Relaxed structures: bilayer GeAs2

The layers stand free in vacuum.

One layer alone (8 As and 4 Ge atoms), relaxed in r2SCAN+rVV10:
12
Lattice="3.7117 0 0 0 10.4263 0 0 0 29.16" pbc="T T F"
As 0 7.966 15.301
As 1.856 4.609 16.078
As 1.856 9.247 16.341
Ge 0 6.015 16.781
As 0 1.544 17.532
Ge 1.856 3.065 17.973
Ge 1.856 8.278 18.655
As 0 6.757 19.095
Ge 0 0.801 19.846
As 1.856 4.034 20.288
As 1.856 9.822 20.55
As 0 2.752 21.325
